Relaxed surfaces of Cu2CdGeTe2Se2 (C2)

Miller indices refer to the conventional cell with roughly a = 13.0 Å, b = 6.0 Å, c = 6.0 Å, beta = 116.8°. A slab's termination, or an adsorbate's site, needn't be the most stable one. Unless it was free, the lattice is the bulk crystal's, which may come from another functional.

A (100) slab (3 Cd, 6 Cu, 3 Ge, 6 Se and 6 Te atoms), relaxed in r2SCAN+rVV10:
24
Lattice="5.9534 0 0 0 5.9426 0 0 0 31.584" pbc="T T F"
Te 4.541 1.717 8.338
Cu 0.137 5.818 8.374
Se 1.595 4.127 8.561
Cd 2.932 0.046 9.987
Ge 0.111 2.984 10.068
Se 1.382 1.573 11.573
Te 4.56 4.386 11.68
Cu 5.908 0.208 12.937
Cu 2.911 2.858 12.904
Te 1.587 4.637 14.19
Se 4.36 1.478 14.253
Ge 3.1 0.093 15.792
Cd 5.844 3.065 15.792
Se 4.36 4.651 17.331
Te 1.587 1.492 17.394
Cu 5.908 5.921 18.647
Cu 2.911 3.271 18.68
Te 4.56 1.743 19.904
Se 1.382 4.556 20.011
Ge 0.111 3.145 21.516
Cd 2.932 0.141 21.597
Se 1.595 2.002 23.023
Cu 0.137 0.311 23.21
Te 4.541 4.412 23.246

A (100) slab (3 Cd, 6 Cu, 3 Ge, 6 Se and 6 Te atoms), relaxed in r2SCAN+rVV10 with the first 8 atoms held:
24
Lattice="5.9534 0 0 0 5.9426 0 0 0 30.0548" pbc="T T F"
Se 4.399 4.472 12.926
Te 1.617 1.304 13
Cu 2.958 3.082 14.259
Cu 5.934 5.738 14.263
Te 4.594 1.574 15.522
Se 1.422 4.349 15.596
Cd 2.905 0 17.129
Ge 0.15 2.971 17.129
Te 5.062 3.721 7.31
Se 0.964 1.873 7.44
Cu 3.003 2.692 8.448
Cu 5.951 5.879 8.453
Te 1.696 4.471 9.777
Se 4.384 1.215 9.859
Cd 5.889 2.88 11.333
Ge 3.129 5.86 11.414
Se 1.449 1.605 18.66
Te 4.613 4.405 18.737
Cu 0.096 0.167 20.023
Cu 3.004 2.832 19.99
Se 4.443 1.399 21.312
Te 1.755 4.629 21.387
Cd 5.109 3.811 22.225
Ge 3.485 5.83 23.039

A (111) slab (4 Cd, 8 Cu, 4 Ge, 8 Se and 8 Te atoms), relaxed in r2SCAN+rVV10 with the first 16 atoms held:
32
Lattice="7.0743 0 0 -0.0874 8.4113 0 0 0 25.675" pbc="T T F"
Cu 2.499 4.152 10.6
Cd 6.058 6.404 10.66
Cu 2.674 0.17 10.779
Ge 6.195 2.042 10.787
Se 1.459 2.139 11.409
Se 4.927 0.155 11.622
Te 1.638 6.348 11.59
Te 4.825 4.083 11.664
Cu 4.917 8.375 14.011
Cd 1.488 2.216 14.07
Cu 5.092 4.394 14.19
Ge 1.538 6.266 14.197
Se 3.877 6.363 14.819
Te 4.143 2.161 15.001
Se 0.27 4.379 15.033
Te 0.168 8.307 15.075
Ge 3.602 6.176 6.818
Cu 0.091 4.375 7.943
Cu 6.973 8.181 7.902
Cd 3.459 2.194 8.019
Se 5.799 6.222 7.991
Te 6.21 2.084 8.136
Se 2.375 4.477 8.218
Te 2.346 8.121 8.231
Cu 0.391 4.18 17.464
Cu 0.578 0.252 17.613
Ge 4.085 2.104 17.618
Cd 4.008 6.423 17.556
Se 6.404 2.188 18.278
Se 2.863 0.224 18.42
Te 6.665 6.406 18.398
Te 2.736 4.115 18.587

A (31-1) slab (4 Cd, 8 Cu, 4 Ge, 8 Se and 8 Te atoms), relaxed in r2SCAN+rVV10 with the first 16 atoms held:
32
Lattice="7.1521 0 0 -0.0685 8.4114 0 0 0 25.522" pbc="T T F"
Se 6.776 0.043 10.609
Te 6.685 3.971 10.563
Se 3.38 6.233 10.631
Te 3.308 2.028 10.897
Cu 4.454 8.244 11.399
Cd 0.851 6.289 11.46
Ge 0.792 1.926 11.586
Cu 4.356 4.26 11.58
Te 4.139 8.149 13.936
Se 0.902 2 14.004
Se 4.23 4.22 13.982
Te 0.762 6.206 14.271
Cd 5.525 2.056 14.833
Cu 1.976 4.01 14.772
Cu 1.878 0.026 14.953
Ge 5.398 6.103 14.959
Te 2.065 8.162 7.135
Se 6.077 2.026 7.277
Se 2.188 4.243 7.313
Te 5.815 6.227 7.382
Cd 3.57 2.044 8.006
Cu 7.039 4.039 8.018
Cu 6.926 0.034 8.179
Ge 3.326 6.14 8.191
Te 1.705 3.795 17.343
Se 1.731 0.094 17.358
Se 5.467 6.162 17.407
Cd 2.842 6.249 17.575
Cu 6.528 8.237 17.616
Te 5.237 1.893 17.707
Cu 6.41 4.055 17.662
Ge 2.78 1.82 18.856

A (11-1) slab (3 Cd, 6 Cu, 3 Ge, 6 Se and 6 Te atoms), relaxed in r2SCAN+rVV10 with the first 8 atoms held:
24
Lattice="7.0743 0 0 -2.1515 6.8208 0 0 0 25.1171" pbc="T T F"
Cd 1.195 1.779 11.396
Te 5.615 0.849 11.456
Se 1.225 4.441 11.459
Ge 3.563 5.063 11.553
Se 4.832 4.238 13.444
Cu 0.01 5.081 13.424
Cu 4.754 1.85 13.647
Te 2.428 0.787 13.722
Ge 1.152 1.54 7.079
Te 0.828 4.228 7.119
Se 5.789 1.151 7.22
Cd 3.153 5.512 7.783
Se 2.318 0.833 9.207
Cu 4.581 1.62 9.221
Cu 0.21 5.258 9.394
Te 4.924 4.171 9.506
Se 5.837 0.941 15.608
Te 1.071 4.292 15.605
Ge 1.066 1.68 15.782
Cd 3.844 5.041 15.855
Cu 4.325 1.907 17.126
Cu -0.39 5.453 17.29
Se 2.258 0.883 17.657
Te 4.883 4.065 18.217
